Relaxed structures from a DFT study of Bi on Ge's site at the 30° Shockley partial in Ge (Fd-3m)

They can include metastable forms and reference structures, such as a clean host or a free molecule. Learned potentials proposed many of the starting structures, and made any amorphous part.

The defect in the dipole's cell (BiGe575, charge -1), relaxed in r2SCAN:
576
Lattice="21.4749 -19.7064 0.976 20.3655 19.7064 -0.8394 0 0 16.0607" pbc="T T T"
Ge 12.519 9.412 -0.329
Ge 28.77 10.258 -0.282
Ge 17.224 6.145 -0.158
Ge 26.49 6.971 -0.199
Ge 26.47 9.419 -0.201
Ge 14.858 10.23 -0.202
Ge 14.895 12.7 -0.176
Ge 21.94 2.863 -0.06
Ge 17.278 3.687 -0.093
Ge 24.241 3.691 -0.091
Ge 24.186 6.144 -0.141
Ge 19.545 6.961 -0.132
Ge 19.527 9.419 -0.141
Ge 21.846 10.237 -0.141
Ge 21.856 12.695 -0.107
Ge 17.231 13.522 -0.109
Ge 24.17 13.517 -0.14
Ge 24.211 15.973 -0.068
Ge 17.304 15.984 -0.017
Ge 19.639 16.812 -0.003
Ge 15.198 0.404 0.073
Ge 26.867 -2.857 0.234
Ge 12.933 -0.428 0.158
Bi 31.734 -3.57 0.331
Ge 12.969 -2.898 0.288
Ge 29.29 -6.994 0.42
Ge 10.747 -6.298 0.46
Ge 10.741 -3.893 0.46
Ge 8.41 -7.019 0.584
Ge 31.66 -6.301 0.565
Ge 6.145 -2.894 0.705
Ge 6.202 -0.41 0.879
Ge 34.311 -2.767 0.989
Ge 3.947 0.428 0.979
Ge 41.299 -0.422 1.118
Ge 39.016 0.424 1.181
Ge 4.229 2.885 1.198
Ge 6.597 3.684 1.277
Ge 34.338 -0.326 1.378
Ge 6.643 6.149 1.366
Ge 34.566 3.775 1.497
Ge 34.583 6.213 1.538
Ge 8.993 6.931 1.583
Ge 32.263 2.996 1.709
Ge 29.956 7.015 1.665
Ge 29.942 9.453 1.693
Ge 11.357 10.229 1.668
Ge 9.599 -0.651 1.796
Ge 11.434 2.809 1.756
Ge 13.754 3.667 1.838
Ge 27.706 3.711 1.841
Ge 13.713 6.131 1.755
Ge 27.663 6.164 1.794
Ge 16.04 6.957 1.835
Ge 16.034 9.421 1.82
Ge 25.312 10.233 1.818
Ge 25.314 12.682 1.847
Ge 18.457 2.864 1.938
Ge 25.415 2.871 1.913
Ge 20.768 3.683 1.938
Ge 20.711 6.139 1.883
Ge 23.024 6.959 1.869
Ge 23.002 9.413 1.861
Ge 18.361 10.239 1.865
Ge 18.382 12.7 1.901
Ge 20.707 13.521 1.913
Ge 23.247 -0.414 2.046
Ge 30.09 -0.366 1.987
Ge 25.547 0.415 1.999
Ge 20.767 15.98 1.996
Ge 23.085 16.811 1.966
Ge 16.284 -0.419 2.134
Ge 11.748 0.384 2.139
Ge 18.583 0.41 2.086
Ge 18.764 -16.81 2.193
Ge 21.086 -15.984 2.17
Ge 21.136 -13.525 2.245
Ge 21.059 -3.688 2.197
Ge 16.417 -2.875 2.221
Ge 23.368 -2.869 2.196
Ge 16.525 -12.682 2.306
Ge 23.461 -12.709 2.26
Ge 16.524 -10.233 2.33
Ge 23.476 -10.248 2.289
Ge 18.835 -9.417 2.288
Ge 25.804 -9.437 2.337
Ge 18.811 -6.963 2.275
Ge 25.791 -6.972 2.313
Ge 14.171 -6.162 2.346
Ge 21.123 -6.145 2.26
Ge 14.126 -3.709 2.292
Ge 28.056 -3.687 2.29
Ge 28.122 -6.153 2.402
Ge 9.582 -3.007 2.434
Ge 32.259 0.635 2.352
Ge 30.491 -10.291 2.513
Ge 11.894 -9.455 2.455
Ge 11.881 -7.018 2.479
Ge 30.338 -2.771 2.493
Ge 32.869 -7.003 2.624
Ge 7.255 -6.214 2.612
Ge 7.279 -3.776 2.658
Ge 35.215 -6.178 2.804
Ge 7.575 0.375 2.802
Ge 35.344 -3.716 2.974
Ge 37.679 -2.891 3.006
Ge 2.834 -0.424 2.982
Ge 0.551 0.42 3.045
Ge 37.914 -0.426 3.192
Ge 35.671 0.443 3.308
Ge 7.799 2.823 3.264
Ge 35.709 2.917 3.46
Ge 10.175 6.073 3.627
Ge 33.428 7.018 3.566
Ge 10.169 3.579 3.692
Ge 31.1 3.887 3.681
Ge 31.092 6.294 3.684
Ge 12.514 6.92 3.742
Ge 12.528 9.398 3.701
Ge 28.787 10.241 3.731
Ge 28.863 2.909 3.848
Ge 26.502 6.975 3.812
Ge 26.476 9.425 3.812
Ge 14.86 10.233 3.821
Ge 14.949 2.853 3.889
Ge 17.27 3.679 3.925
Ge 24.25 3.688 3.92
Ge 17.218 6.139 3.859
Ge 24.197 6.143 3.871
Ge 19.539 6.958 3.884
Ge 19.527 9.417 3.873
Ge 21.846 10.238 3.874
Ge 14.886 12.705 3.855
Ge 21.863 12.697 3.907
Ge 17.226 13.518 3.917
Ge 24.18 13.52 3.873
Ge 24.232 15.978 3.943
Ge 28.901 0.443 3.97
Ge 21.948 2.865 3.953
Ge 17.319 15.978 4.03
Ge 19.641 16.812 4.032
Ge 19.791 -0.412 4.081
Ge 26.64 -0.41 4.055
Ge 15.071 0.401 4.122
Ge 22.089 0.411 4.053
Ge 22.218 -16.815 4.17
Ge 17.645 -15.965 4.228
Ge 24.557 -15.988 4.191
Ge 17.589 -3.694 4.227
Ge 24.544 -3.693 4.228
Ge 19.889 -2.867 4.194
Ge 12.764 -0.456 4.236
Ge 17.674 -13.511 4.294
Ge 24.617 -13.527 4.271
Ge 19.988 -12.695 4.263
Ge 26.956 -12.717 4.339
Ge 19.992 -10.239 4.293
Ge 15.365 -9.418 4.348
Ge 22.311 -9.424 4.293
Ge 15.343 -6.969 4.34
Ge 22.289 -6.966 4.278
Ge 24.61 -6.152 4.304
Ge 17.648 -6.147 4.284
Ge 12.968 -2.902 4.309
Ge 26.857 -2.862 4.262
Ge 13.066 -10.259 4.43
Ge 26.982 -10.248 4.359
Ge 29.334 -6.954 4.436
Ge 29.323 -9.438 4.489
Ge 10.698 -6.17 4.484
Ge 10.682 -3.708 4.491
Ge 31.715 -3.605 4.472
Ge 8.406 -7.019 4.601
Ge 31.674 -6.1 4.554
Ge 6.189 -2.923 4.712
Ge 6.401 -0.458 4.825
Ge 34.103 -2.847 4.918
Ge 4.1 0.41 4.944
Ge 32.316 0.638 4.918
Ge 41.241 -0.421 5.184
Ge 4.254 2.878 5.202
Ge 34.462 -0.408 5.265
Ge 38.957 0.422 5.26
Ge 6.614 3.678 5.271
Ge 6.656 6.148 5.37
Ge 34.583 3.79 5.484
Ge 32.291 2.992 5.589
Ge 34.589 6.225 5.551
Ge 9.002 6.937 5.592
Ge 29.951 7.022 5.731
Ge 29.941 9.458 5.734
Ge 11.349 10.266 5.667
Ge 11.405 2.789 5.785
Ge 13.705 6.113 5.779
Ge 27.656 6.17 5.817
Ge 16.034 9.413 5.836
Ge 25.31 10.233 5.831
Ge 30.258 -0.365 5.889
Ge 18.461 2.865 5.948
Ge 25.409 2.873 5.937
Ge 13.738 3.645 5.862
Ge 20.77 3.685 5.948
Ge 27.697 3.719 5.852
Ge 20.714 6.14 5.894
Ge 16.035 6.948 5.854
Ge 23.025 6.959 5.878
Ge 23.002 9.412 5.874
Ge 18.363 10.231 5.883
Ge 18.387 12.692 5.916
Ge 25.309 12.679 5.866
Ge 20.712 13.518 5.926
Ge 20.785 15.977 6.012
Ge 23.103 16.812 5.978
Ge 16.321 -0.422 6.096
Ge 23.22 -0.414 6.094
Ge 18.609 0.411 6.066
Ge 25.511 0.416 6.061
Ge 18.758 -16.81 6.221
Ge 21.081 -15.98 6.195
Ge 21.054 -3.689 6.215
Ge 16.418 -2.877 6.225
Ge 23.362 -2.869 6.214
Ge 21.133 -13.521 6.265
Ge 16.53 -12.677 6.316
Ge 23.459 -12.7 6.279
Ge 16.524 -10.229 6.345
Ge 23.479 -10.239 6.305
Ge 18.835 -9.415 6.306
Ge 18.808 -6.962 6.295
Ge 25.804 -6.958 6.327
Ge 21.119 -6.145 6.279
Ge 14.13 -3.713 6.311
Ge 28.101 -3.658 6.298
Ge 11.575 0.357 6.263
Ge 11.894 -9.459 6.441
Ge 25.81 -9.425 6.354
Ge 11.885 -7.024 6.442
Ge 14.176 -6.166 6.354
Ge 28.136 -6.13 6.407
Ge 30.437 -2.798 6.379
Ge 30.496 -10.283 6.525
Ge 32.843 -6.952 6.607
Ge 7.249 -6.22 6.633
Ge 9.55 -2.996 6.583
Ge 7.258 -3.785 6.706
Ge 35.187 -6.155 6.826
Ge 35.24 -3.684 6.946
Ge 2.905 -0.42 6.941
Ge 7.391 0.414 6.927
Ge 37.601 -2.883 7.003
Ge 0.62 0.422 7.018
Ge 37.75 -0.412 7.248
Ge 9.529 -0.645 7.26
Ge 7.764 2.847 7.298
Ge 35.448 0.457 7.368
Ge 35.656 2.923 7.476
Ge 10.167 6.081 7.644
Ge 33.428 7.022 7.581
Ge 10.153 3.588 7.711
Ge 31.153 3.708 7.678
Ge 31.137 6.17 7.69
Ge 12.517 9.42 7.702
Ge 28.77 10.259 7.747
Ge 28.862 2.905 7.85
Ge 12.506 6.936 7.75
Ge 26.486 6.98 7.826
Ge 26.469 9.425 7.826
Ge 14.856 10.237 7.829
Ge 29.067 0.458 7.914
Ge 14.968 2.847 7.899
Ge 17.279 3.685 7.938
Ge 24.237 3.693 7.935
Ge 17.227 6.143 7.874
Ge 24.185 6.146 7.887
Ge 19.547 6.959 7.899
Ge 19.531 9.416 7.89
Ge 21.849 10.236 7.89
Ge 14.883 12.709 7.858
Ge 21.858 12.693 7.924
Ge 17.224 13.521 7.922
Ge 24.172 13.517 7.891
Ge 26.76 -0.405 8.037
Ge 21.936 2.865 7.968
Ge 17.288 15.983 8.014
Ge 24.221 15.972 7.964
Ge 19.629 16.812 8.028
Ge 19.738 -0.414 8.107
Ge 15.2 0.401 8.104
Ge 22.034 0.411 8.076
Ge 22.236 -16.813 8.179
Ge 17.614 -15.978 8.247
Ge 24.573 -15.987 8.196
Ge 17.573 -3.692 8.241
Ge 24.556 -3.685 8.235
Ge 19.87 -2.869 8.205
Ge 12.935 -0.43 8.188
Ge 17.659 -13.519 8.311
Ge 24.625 -13.526 8.279
Ge 19.978 -12.7 8.281
Ge 26.965 -12.722 8.348
Ge 19.991 -10.242 8.308
Ge 22.311 -9.424 8.309
Ge 22.294 -6.964 8.291
Ge 17.635 -6.147 8.301
Ge 24.616 -6.145 8.316
Ge 12.969 -2.899 8.318
Ge 26.879 -2.859 8.264
Ge 13.047 -10.239 8.447
Ge 26.986 -10.249 8.372
Ge 15.357 -9.424 8.364
Ge 15.331 -6.975 8.359
Ge 29.33 -6.946 8.448
Ge 29.323 -9.431 8.501
Ge 10.747 -6.298 8.489
Ge 10.741 -3.893 8.49
Ge 31.669 -3.584 8.477
Ge 8.411 -7.018 8.614
Ge 31.665 -6.084 8.569
Ge 6.152 -2.893 8.738
Ge 34.041 -2.834 8.949
Ge 6.206 -0.409 8.91
Ge 3.951 0.431 9.011
Ge 41.296 -0.422 9.149
Ge 39.011 0.421 9.213
Ge 4.233 2.889 9.229
Ge 6.601 3.688 9.306
Ge 34.27 -0.382 9.387
Ge 6.647 6.154 9.396
Ge 34.56 3.777 9.525
Ge 34.581 6.215 9.568
Ge 8.996 6.939 9.61
Ge 32.255 3.01 9.736
Ge 29.954 7.02 9.694
Ge 29.942 9.457 9.722
Ge 11.347 10.269 9.681
Ge 9.601 -0.652 9.826
Ge 11.437 2.808 9.784
Ge 13.715 6.127 9.779
Ge 27.658 6.178 9.816
Ge 16.032 9.424 9.848
Ge 25.314 10.234 9.849
Ge 25.409 2.876 9.939
Ge 13.757 3.664 9.865
Ge 27.693 3.731 9.855
Ge 20.713 6.139 9.914
Ge 16.041 6.959 9.864
Ge 23.025 6.959 9.899
Ge 23.004 9.413 9.892
Ge 18.361 10.238 9.894
Ge 18.379 12.7 9.929
Ge 25.316 12.682 9.878
Ge 20.706 13.52 9.941
Ge 30.084 -0.374 10.011
Ge 25.534 0.42 10.018
Ge 18.458 2.863 9.968
Ge 20.768 3.683 9.968
Ge 20.769 15.979 10.019
Ge 23.088 16.81 9.993
Ge 23.237 -0.412 10.069
Ge 18.583 0.409 10.116
Ge 18.763 -16.813 10.224
Ge 21.085 -15.983 10.201
Ge 21.044 -3.69 10.217
Ge 23.346 -2.866 10.208
Ge 16.285 -0.421 10.164
Ge 11.75 0.383 10.169
Ge 21.135 -13.525 10.276
Ge 16.522 -12.682 10.336
Ge 23.461 -12.707 10.29
Ge 23.476 -10.246 10.318
Ge 18.832 -9.418 10.318
Ge 18.808 -6.964 10.304
Ge 25.793 -6.968 10.342
Ge 21.119 -6.145 10.289
Ge 14.126 -3.709 10.322
Ge 28.068 -3.674 10.317
Ge 16.417 -2.875 10.252
Ge 16.521 -10.233 10.36
Ge 25.805 -9.432 10.367
Ge 14.171 -6.162 10.377
Ge 28.121 -6.141 10.422
Ge 30.384 -2.803 10.391
Ge 32.239 0.653 10.368
Ge 30.493 -10.281 10.539
Ge 11.893 -9.452 10.485
Ge 11.88 -7.015 10.51
Ge 9.586 -3.008 10.466
Ge 32.842 -6.948 10.616
Ge 7.257 -6.215 10.643
Ge 7.284 -3.777 10.69
Ge 35.191 -6.159 10.832
Ge 7.578 0.376 10.833
Ge 35.236 -3.691 10.946
Ge 37.61 -2.892 11.008
Ge 2.834 -0.424 11.01
Ge 0.551 0.42 11.073
Ge 37.892 -0.432 11.215
Ge 35.634 0.407 11.315
Ge 7.8 2.824 11.295
Ge 35.694 2.892 11.48
Ge 33.426 7.022 11.594
Ge 10.171 3.58 11.719
Ge 31.094 3.897 11.708
Ge 10.175 6.075 11.654
Ge 31.09 6.302 11.714
Ge 12.522 9.405 11.708
Ge 12.514 6.924 11.759
Ge 26.502 6.977 11.842
Ge 26.477 9.426 11.843
Ge 14.853 10.241 11.845
Ge 28.788 10.24 11.763
Ge 14.95 2.852 11.918
Ge 28.848 2.938 11.854
Ge 17.218 6.139 11.888
Ge 24.198 6.145 11.902
Ge 19.54 6.958 11.914
Ge 19.526 9.418 11.903
Ge 21.846 10.238 11.904
Ge 14.875 12.716 11.877
Ge 21.863 12.696 11.935
Ge 17.218 13.522 11.942
Ge 24.181 13.519 11.903
Ge 28.861 0.483 11.951
Ge 21.948 2.865 11.983
Ge 17.271 3.679 11.955
Ge 24.249 3.69 11.95
Ge 17.296 15.984 12.025
Ge 24.232 15.977 11.971
Ge 19.627 16.811 12.041
Ge 19.79 -0.412 12.111
Ge 26.617 -0.401 12.076
Ge 22.086 0.412 12.082
Ge 22.218 -16.816 12.199
Ge 24.557 -15.988 12.221
Ge 24.508 -3.695 12.233
Ge 19.888 -2.868 12.223
Ge 15.073 0.401 12.153
Ge 17.631 -15.976 12.255
Ge 17.667 -13.52 12.323
Ge 24.615 -13.527 12.301
Ge 19.982 -12.701 12.293
Ge 19.987 -10.243 12.321
Ge 22.306 -9.428 12.322
Ge 22.285 -6.97 12.306
Ge 24.604 -6.153 12.33
Ge 17.648 -6.147 12.315
Ge 17.589 -3.694 12.257
Ge 12.971 -2.902 12.341
Ge 26.804 -2.856 12.251
Ge 12.766 -0.456 12.267
Ge 26.955 -12.718 12.368
Ge 26.98 -10.249 12.388
Ge 15.365 -9.417 12.378
Ge 15.344 -6.969 12.371
Ge 31.678 -3.592 12.437
Ge 13.066 -10.256 12.459
Ge 29.32 -9.438 12.517
Ge 29.33 -6.955 12.453
Ge 10.7 -6.169 12.516
Ge 10.685 -3.707 12.524
Ge 8.408 -7.019 12.632
Ge 31.662 -6.089 12.581
Ge 6.189 -2.923 12.742
Ge 6.401 -0.458 12.855
Ge 32.302 0.65 12.93
Ge 34.066 -2.848 12.962
Ge 4.099 0.408 12.973
Ge 41.234 -0.424 13.206
Ge 4.252 2.876 13.231
Ge 34.438 -0.411 13.299
Ge 38.949 0.42 13.28
Ge 6.612 3.676 13.301
Ge 6.653 6.145 13.399
Ge 34.579 3.789 13.504
Ge 32.284 2.997 13.616
Ge 34.588 6.224 13.576
Ge 8.999 6.933 13.62
Ge 11.353 10.242 13.685
Ge 11.403 2.792 13.816
Ge 13.702 6.119 13.803
Ge 27.657 6.17 13.847
Ge 29.952 7.021 13.764
Ge 29.942 9.458 13.767
Ge 30.199 -0.286 13.86
Ge 13.737 3.648 13.888
Ge 27.697 3.72 13.881
Ge 20.714 6.14 13.925
Ge 16.033 6.949 13.88
Ge 23.026 6.958 13.91
Ge 16.03 9.415 13.86
Ge 23.002 9.412 13.905
Ge 18.36 10.234 13.909
Ge 25.311 10.23 13.863
Ge 18.385 12.695 13.94
Ge 25.309 12.678 13.898
Ge 18.463 2.864 13.979
Ge 25.409 2.876 13.967
Ge 20.772 3.684 13.98
Ge 20.711 13.519 13.953
Ge 20.773 15.979 14.029
Ge 23.095 16.811 14.001
Ge 16.323 -0.421 14.129
Ge 23.216 -0.415 14.123
Ge 18.612 0.41 14.098
Ge 25.505 0.421 14.091
Ge 18.753 -16.813 14.245
Ge 21.077 -15.983 14.222
Ge 21.054 -3.69 14.244
Ge 23.359 -2.869 14.241
Ge 30.232 -2.704 14.173
Ge 21.129 -13.525 14.293
Ge 16.529 -12.678 14.345
Ge 23.454 -12.705 14.308
Ge 23.473 -10.245 14.333
Ge 18.835 -9.416 14.336
Ge 18.808 -6.963 14.325
Ge 21.119 -6.146 14.309
Ge 14.133 -3.713 14.344
Ge 27.993 -3.676 14.282
Ge 16.423 -2.876 14.258
Ge 11.574 0.359 14.292
Ge 16.524 -10.23 14.375
Ge 25.802 -9.433 14.383
Ge 25.794 -6.967 14.356
Ge 14.178 -6.165 14.385
Ge 28.128 -6.145 14.424
Ge 11.895 -9.459 14.473
Ge 11.886 -7.023 14.473
Ge 30.491 -10.289 14.552
Ge 32.853 -6.987 14.612
Ge 9.549 -2.996 14.615
Ge 7.248 -6.221 14.664
Ge 7.257 -3.785 14.737
Ge 35.19 -6.155 14.863
Ge 35.289 -3.679 14.958
Ge 37.633 -2.877 15.021
Ge 2.901 -0.422 14.968
Ge 0.615 0.417 15.043
Ge 7.389 0.413 14.958
Ge 9.527 -0.644 15.29
Ge 37.754 -0.407 15.274
Ge 7.761 2.846 15.329
Ge 35.457 0.475 15.383
Ge 35.658 2.936 15.498
Ge 33.431 7.018 15.61
Ge 10.15 3.588 15.743
Ge 31.157 3.703 15.713
Ge 10.165 6.08 15.675
Ge 31.139 6.166 15.722
Ge 12.506 6.931 15.781
Ge 29.061 0.46 15.944
Ge 14.965 2.852 15.93
Ge 28.864 2.906 15.881
Ge 19.742 -0.415 16.14
Ge 26.756 -0.404 16.065
Ge 22.039 0.408 16.112
Ge 22.23 -16.819 16.206
Ge 24.566 -15.996 16.225
Ge 19.881 -2.87 16.242
Ge 17.618 -15.974 16.274
Ge 17.661 -13.517 16.34
Ge 24.616 -13.537 16.308
Ge 19.979 -12.7 16.311
Ge 19.992 -10.242 16.338
Ge 22.311 -9.425 16.339
Ge 22.294 -6.965 16.322
Ge 17.637 -6.147 16.332
Ge 24.616 -6.147 16.347
Ge 17.581 -3.692 16.275
Ge 24.549 -3.687 16.267
Ge 26.954 -12.739 16.378
Ge 26.968 -10.273 16.4
Ge 15.36 -9.425 16.395
Ge 15.332 -6.975 16.389
Ge 13.049 -10.242 16.477
Ge 29.303 -9.47 16.533
